Relaxed structures: F-43m ZnSe(110) on P4mm PbTiO3(210)

3 cells of ZnSe(110) on 2 of PbTiO3(210), with [1-10] along [001]; the film is strained by +3.5% and +2.9% in the plane and −1.9% along its normal. The learned potential PET-MAD placed the film on the substrate, for up to three pairs of terminations. DFT then relaxed up to 6 Å on each side of the interface, with the rest of the substrate held and the rest of the film rigid, and the same atoms of each slab alone.

The interface (66 O, 22 Pb, 30 Se, 22 Ti and 30 Zn atoms), relaxed in r2SCAN+rVV10:
170
Lattice="4.1329 0 0 0 17.4205 0 0 0 51.2" pbc="T T F"
O 2.487 1.316 6.517
O 2.487 10.027 6.517
Pb 0.225 5.2 6.924
Pb 0.225 13.91 6.924
O 2.536 7.063 7.527
O 2.536 15.773 7.527
O 0.367 2.899 7.563
O 0.367 11.609 7.563
Pb 3.989 0.124 7.711
Ti 2.187 2.605 7.682
Pb 3.989 8.834 7.711
Ti 2.187 11.315 7.682
O 2.481 4.507 8.029
O 2.481 13.217 8.029
O 0.429 6.029 9.101
Ti 2.269 6.264 9.138
O 0.429 14.739 9.101
Ti 2.269 14.975 9.138
O 2.516 1.748 9.266
O 2.516 10.458 9.266
O 2.512 7.815 10.171
O 2.512 16.526 10.171
Pb 0.052 3.524 10.25
Pb 0.052 12.235 10.25
O 2.556 5.167 10.938
O 2.556 13.878 10.938
Ti 2.203 0.833 10.974
O 0.447 0.874 11.018
Ti 2.203 9.544 10.974
O 0.447 9.585 11.018
O 2.542 2.613 11.839
Pb 0.016 6.968 11.839
O 2.542 11.323 11.839
Pb 0.016 15.678 11.839
O 2.542 0 12.71
O 0.443 4.355 12.71
Ti 2.231 4.355 12.71
O 2.542 8.71 12.71
O 0.443 13.065 12.71
Ti 2.231 13.065 12.71
Pb 0.016 1.742 13.582
O 2.542 6.097 13.582
Pb 0.016 10.452 13.582
O 2.542 14.807 13.582
O 2.542 3.484 14.453
O 0.443 7.839 14.453
Ti 2.231 7.839 14.453
O 2.542 12.194 14.453
O 0.443 16.549 14.453
Ti 2.231 16.549 14.453
O 2.542 0.871 15.323
Pb 0.016 5.226 15.323
O 2.542 9.581 15.323
Pb 0.016 13.936 15.323
O 0.443 2.613 16.195
Ti 2.231 2.613 16.195
O 2.542 6.968 16.195
O 0.443 11.323 16.195
Ti 2.231 11.323 16.195
O 2.542 15.678 16.195
Pb 0.016 0 17.066
O 2.542 4.355 17.066
Pb 0.016 8.71 17.066
O 2.542 13.065 17.066
O 2.542 1.742 17.937
O 0.443 6.097 17.937
Ti 2.231 6.097 17.937
O 2.542 10.452 17.937
O 0.443 14.807 17.937
Ti 2.231 14.807 17.937
Pb 0.016 3.484 18.808
O 2.542 7.839 18.808
Pb 0.016 12.194 18.808
O 2.542 16.549 18.808
O 0.443 0.871 19.679
Ti 2.231 0.871 19.679
O 2.542 5.226 19.679
O 0.443 9.581 19.679
Ti 2.231 9.581 19.679
O 2.542 13.936 19.679
Pb 0.057 15.703 20.538
O 2.539 2.608 20.617
Pb 4.127 6.979 20.585
O 2.543 11.345 20.595
O 2.615 0.025 21.384
Ti 2.203 4.412 21.44
O 2.532 8.726 21.356
Ti 2.254 13.083 21.399
O 0.438 4.341 21.454
O 0.472 13.1 21.468
Pb 0.044 1.692 22.201
Pb 0.05 10.277 22.219
O 2.616 14.838 22.204
O 2.518 6.095 22.25
O 0.341 7.807 23.077
O 0.532 16.529 23.054
Ti 2.16 7.797 23.244
Ti 2.311 16.512 23.169
O 2.524 12.427 23.299
O 2.396 3.57 23.366
O 2.377 9.66 23.846
O 2.477 0.938 23.936
Pb 0.152 13.999 23.92
Pb 4.108 5.585 24.308
Ti 2.155 11.209 24.671
O 2.767 15.612 24.749
Ti 2.169 2.487 24.772
O 2.354 6.967 24.788
O 0.409 11.421 24.841
O 0.317 2.617 25.172
Zn 3.651 16.659 26.078
Se 1.592 0.121 26.882
Se 2.294 4.535 26.914
Zn 0.24 3.162 27.134
Se 2.373 10.65 27.195
Zn 0.308 9.48 27.512
Zn 2.221 6.154 28.825
Se 0.103 13.652 28.802
Se 0.159 7.567 28.916
Zn 2.175 12.385 29.108
Zn 1.886 0.611 29.221
Se 3.982 1.975 29.199
Zn 0.059 14.973 30.835
Se 2.073 4.881 30.928
Zn 0.078 9.209 30.929
Se 2.14 10.62 30.901
Zn 4.125 3.523 31.029
Se 2.109 16.391 30.969
Zn 2.106 0.522 32.885
Se 0.039 1.931 32.885
Zn 2.106 6.329 32.885
Se 0.039 7.737 32.885
Zn 2.106 12.136 32.885
Se 0.039 13.544 32.885
Zn 0.04 3.425 34.843
Se 2.106 4.834 34.843
Zn 0.04 9.232 34.843
Se 2.106 10.641 34.843
Zn 0.04 15.039 34.843
Se 2.106 16.448 34.843
Zn 2.106 0.522 36.801
Se 0.039 1.931 36.801
Zn 2.106 6.329 36.801
Se 0.039 7.737 36.801
Zn 2.106 12.136 36.801
Se 0.039 13.544 36.801
Zn 0.04 3.425 38.759
Se 2.106 4.834 38.759
Zn 0.04 9.232 38.759
Se 2.106 10.641 38.759
Zn 0.04 15.039 38.759
Se 2.106 16.448 38.759
Zn 2.109 0.53 40.695
Se 0.04 1.946 40.728
Zn 2.109 6.337 40.695
Se 0.04 7.753 40.728
Zn 2.109 12.144 40.695
Se 0.04 13.56 40.728
Zn 0.043 3.43 42.732
Se 2.107 4.836 42.673
Zn 0.043 9.236 42.732
Se 2.107 10.643 42.673
Zn 0.043 15.043 42.732
Se 2.107 16.45 42.673
Zn 2.105 0.944 44.138
Zn 2.105 6.751 44.138
Zn 2.105 12.558 44.138
Se 0.04 2.036 44.733
Se 0.04 7.843 44.733
Se 0.04 13.65 44.733

The strained slab of F-43m ZnSe(110) alone (30 Se and 30 Zn atoms), relaxed in r2SCAN+rVV10:
60
Lattice="4.1329 0 0 0 17.4205 0 0 0 32" pbc="T T F"
Se 2.1 4.945 7.091
Se 2.1 10.752 7.09
Se 2.099 16.558 7.091
Zn 0.032 3.861 7.688
Zn 0.032 9.668 7.688
Zn 0.031 15.474 7.688
Zn 2.102 0.537 9.087
Zn 2.102 6.344 9.087
Zn 2.102 12.151 9.087
Se 0.034 1.943 9.152
Se 0.034 7.749 9.151
Se 0.033 13.556 9.152
Zn 0.035 3.447 11.127
Se 2.1 4.863 11.094
Zn 0.035 9.253 11.126
Se 2.1 10.669 11.094
Zn 0.035 15.06 11.126
Se 2.1 16.476 11.095
Zn 2.101 0.532 13.062
Se 0.034 1.941 13.062
Zn 2.101 6.339 13.062
Se 0.034 7.747 13.062
Zn 2.101 12.146 13.062
Se 0.034 13.554 13.062
Zn 0.034 3.436 15.02
Se 2.1 4.844 15.02
Zn 0.034 9.242 15.02
Se 2.1 10.651 15.02
Zn 0.034 15.049 15.02
Se 2.1 16.458 15.02
Zn 2.101 0.532 16.979
Se 0.034 1.941 16.978
Zn 2.101 6.339 16.979
Se 0.034 7.747 16.978
Zn 2.101 12.146 16.979
Se 0.034 13.554 16.978
Zn 0.034 3.436 18.937
Se 2.1 4.844 18.936
Zn 0.034 9.242 18.937
Se 2.1 10.651 18.936
Zn 0.034 15.049 18.937
Se 2.1 16.458 18.936
Zn 2.103 0.54 20.872
Se 0.035 1.956 20.905
Zn 2.103 6.347 20.872
Se 0.035 7.763 20.905
Zn 2.103 12.154 20.872
Se 0.035 13.57 20.905
Zn 0.037 3.44 22.909
Se 2.101 4.846 22.85
Zn 0.037 9.246 22.909
Se 2.101 10.653 22.85
Zn 0.037 15.053 22.909
Se 2.101 16.46 22.85
Zn 2.099 0.954 24.315
Zn 2.099 6.761 24.315
Zn 2.099 12.568 24.315
Se 0.034 2.046 24.91
Se 0.034 7.853 24.91
Se 0.034 13.66 24.91

The interface (66 O, 22 Pb, 30 Se, 22 Ti and 30 Zn atoms), relaxed in r2SCAN+rVV10:
170
Lattice="4.1329 0 0 0 17.4205 0 0 0 51.84" pbc="T T F"
O 0.549 2.516 6.719
O 0.549 11.227 6.719
O 2.388 7.176 7.111
O 2.388 15.886 7.111
Ti 2.258 2.722 7.176
Ti 2.258 11.432 7.176
O 2.443 4.346 7.85
Pb 0.102 8.415 7.763
O 2.443 13.057 7.85
Pb 0.102 17.126 7.763
O 2.506 1.66 8.597
Ti 2.212 6.16 8.555
O 2.506 10.371 8.597
Ti 2.212 14.87 8.555
O 0.398 6.185 8.755
O 0.398 14.896 8.755
O 2.563 7.834 9.65
O 2.563 16.544 9.65
Pb 0.036 3.622 9.707
Pb 0.036 12.332 9.707
O 0.466 0.871 10.412
O 0.466 9.581 10.412
Ti 2.231 0.823 10.453
O 2.557 5.187 10.471
Ti 2.231 9.533 10.453
O 2.557 13.897 10.471
O 2.568 2.607 11.288
Pb 0.001 6.95 11.28
O 2.568 11.318 11.288
Pb 0.001 15.66 11.28
O 2.542 0 12.191
O 0.443 4.355 12.191
Ti 2.231 4.355 12.191
O 2.542 8.71 12.191
O 0.443 13.065 12.191
Ti 2.231 13.065 12.191
Pb 0.016 1.742 13.062
O 2.542 6.097 13.062
Pb 0.016 10.452 13.062
O 2.542 14.807 13.062
O 2.542 3.484 13.933
O 0.443 7.839 13.933
Ti 2.231 7.839 13.933
O 2.542 12.194 13.933
O 0.443 16.549 13.933
Ti 2.231 16.549 13.933
O 2.542 0.871 14.804
Pb 0.016 5.226 14.804
O 2.542 9.581 14.804
Pb 0.016 13.936 14.804
O 0.443 2.613 15.675
Ti 2.231 2.613 15.675
O 2.542 6.968 15.675
O 0.443 11.323 15.675
Ti 2.231 11.323 15.675
O 2.542 15.678 15.675
Pb 0.016 0 16.546
O 2.542 4.355 16.546
Pb 0.016 8.71 16.546
O 2.542 13.065 16.546
O 2.542 1.742 17.417
O 0.443 6.097 17.417
Ti 2.231 6.097 17.417
O 2.542 10.452 17.417
O 0.443 14.807 17.417
Ti 2.231 14.807 17.417
Pb 0.016 3.484 18.288
O 2.542 7.839 18.288
Pb 0.016 12.194 18.288
O 2.542 16.549 18.288
O 0.443 0.871 19.159
Ti 2.231 0.871 19.159
O 2.542 5.226 19.159
O 0.443 9.581 19.159
Ti 2.231 9.581 19.159
O 2.542 13.936 19.159
O 2.522 2.603 20.022
O 2.545 11.344 20.019
Pb 0.003 15.65 20.031
Pb 0.006 6.948 20.055
O 0.424 4.337 20.825
O 2.547 0.002 20.904
Ti 2.186 4.402 20.889
O 2.535 8.815 20.947
O 0.454 13.049 20.889
Ti 2.212 13.058 20.892
Pb 0.058 1.761 21.62
O 2.44 6.161 21.633
Pb 0.066 10.352 21.694
O 2.553 14.775 21.763
O 2.501 3.552 22.593
Ti 2.246 16.44 22.63
Ti 2.274 7.639 22.718
O 0.416 7.927 22.698
O 2.501 12.194 22.699
O 0.439 16.535 22.694
O 2.49 0.774 23.6
O 2.491 9.491 23.894
Pb 3.972 13.881 23.899
O 0.366 2.508 24.138
Ti 2.17 2.545 24.059
O 2.504 6.846 24.327
Ti 2.185 11.365 24.313
O 0.413 11.156 24.355
O 2.586 15.724 24.352
Pb 0.037 4.96 24.686
Pb 0.214 8.561 24.944
Pb 0.15 17.252 25.001
O 2.473 3.551 25.549
O 2.498 12.808 25.478
Zn 2.407 13.969 27.059
Se 0.347 15.353 27.326
Zn 2.435 3.314 27.514
Se 0.369 4.603 27.607
Se 0.343 10.293 27.571
Zn 2.405 9.209 28.188
Se 2.42 1.296 29.044
Zn 0.354 17.178 29.088
Se 2.405 12.979 29.401
Se 2.42 7.243 29.517
Zn 0.353 5.884 29.6
Zn 0.338 11.713 29.571
Zn 2.417 2.725 31.18
Zn 2.411 14.532 31.309
Se 0.346 15.941 31.262
Se 0.351 4.187 31.355
Zn 2.415 8.746 31.447
Se 0.347 10.083 31.401
Se 2.414 1.373 33.28
Zn 0.348 5.771 33.28
Se 2.414 7.18 33.28
Zn 0.348 11.578 33.28
Se 2.414 12.987 33.28
Zn 0.348 17.385 33.28
Zn 2.414 2.868 35.238
Se 0.347 4.276 35.238
Zn 2.414 8.675 35.238
Se 0.347 10.083 35.238
Zn 2.414 14.482 35.238
Se 0.347 15.89 35.238
Se 2.414 1.373 37.196
Zn 0.348 5.771 37.197
Se 2.414 7.18 37.196
Zn 0.348 11.578 37.197
Se 2.414 12.987 37.196
Zn 0.348 17.385 37.197
Zn 2.414 2.868 39.155
Se 0.347 4.276 39.154
Zn 2.414 8.675 39.155
Se 0.347 10.083 39.154
Zn 2.414 14.482 39.155
Se 0.347 15.89 39.154
Se 2.415 1.389 41.123
Zn 0.351 5.779 41.09
Se 2.415 7.196 41.123
Zn 0.351 11.586 41.09
Se 2.415 13.002 41.123
Zn 0.351 17.393 41.09
Zn 2.418 2.872 43.127
Se 0.348 4.279 43.068
Zn 2.418 8.679 43.127
Se 0.348 10.085 43.068
Zn 2.418 14.486 43.127
Se 0.348 15.892 43.068
Zn 0.346 0.387 44.533
Zn 0.346 6.193 44.533
Zn 0.346 12 44.533
Se 2.414 1.479 45.128
Se 2.414 7.285 45.128
Se 2.414 13.092 45.128
